Relaxed crystal structures

CaFe4B4 (P42/n), relaxed in r2SCAN:
{"group": "P4_2/n", "origin": 2, "cell": {"a": 7.016, "c": 3.868}, "sites": [["Ca", "2a", 0.25, 0.25, 0.25], ["Fe", "8g", 0.1182, 0.6304, 0.1316], ["B", "8g", 0.0567, 0.9211, 0.1367]]}

Fe2CoB2 (P4/mbm), relaxed in r2SCAN:
{"group": "P4/mbm", "cell": {"a": 5.461, "c": 2.908}, "sites": [["Fe", "4g", 0.1742, 0.6742, 0], ["Co", "2b", 0, 0, 0.5], ["B", "4h", 0.3833, 0.8833, 0.5]]}

Fe2CoB2 (Cmmm), relaxed in r2SCAN:
{"group": "Cmmm", "cell": {"a": 2.906, "b": 10.515, "c": 2.91}, "sites": [["Co", "2a", 0, 0, 0], ["Fe", "4j", 0, 0.3592, 0.5], ["B", "4i", 0, 0.2027, 0]]}

Ta3Fe8Al (P3m1), relaxed in r2SCAN:
{"group": "P3m1", "cell": {"a": 4.827, "c": 7.845}, "sites": [["Ta", "1a", 0, 0, 0], ["Ta", "1a", 0, 0, 0.3819], ["Ta", "1b", "1/3", "2/3", 0.5089], ["Fe", "1c", "2/3", "1/3", 0.441], ["Fe", "1c", "2/3", "1/3", 0.9419], ["Fe", "3d", 0.4968, 0.5032, 0.1919], ["Fe", "3d", 0.8351, 0.1649, 0.6928], ["Al", "1b", "1/3", "2/3", 0.8835]]}

Fe4CoAl2 (R-3m), relaxed in r2SCAN:
{"group": "R-3m", "cell": {"a": 4.079, "c": 17.462}, "sites": [["Fe", "6c", 0, 0, 0.1369], ["Fe", "6c", 0, 0, 0.4339], ["Co", "3a", 0, 0, 0], ["Al", "6c", 0, 0, 0.2844]]}

Fe4CoAl2 (R-3m), relaxed in r2SCAN:
{"group": "R-3m", "cell": {"a": 4.084, "c": 34.805}, "sites": [["Fe", "3a", 0, 0, 0], ["Fe", "3b", 0, 0, 0.5], ["Fe", "6c", 0, 0, 0.071], ["Fe", "6c", 0, 0, 0.1428], ["Fe", "6c", 0, 0, 0.4296], ["Co", "6c", 0, 0, 0.2874], ["Al", "6c", 0, 0, 0.3587], ["Al", "6c", 0, 0, 0.2164]]}

Fe4CoAl2 (R3m), relaxed in r2SCAN:
{"group": "R3m", "cell": {"a": 4.057, "c": 35.129}, "sites": [["Co", "3a", 0, 0, 0], ["Co", "3a", 0, 0, 0.2848], ["Fe", "3a", 0, 0, 0.715], ["Fe", "3a", 0, 0, 0.4996], ["Fe", "3a", 0, 0, 0.0711], ["Fe", "3a", 0, 0, 0.9297], ["Fe", "3a", 0, 0, 0.143], ["Fe", "3a", 0, 0, 0.8581], ["Fe", "3a", 0, 0, 0.4271], ["Fe", "3a", 0, 0, 0.5701], ["Al", "3a", 0, 0, 0.3548], ["Al", "3a", 0, 0, 0.6413], ["Al", "3a", 0, 0, 0.2154], ["Al", "3a", 0, 0, 0.7866]]}
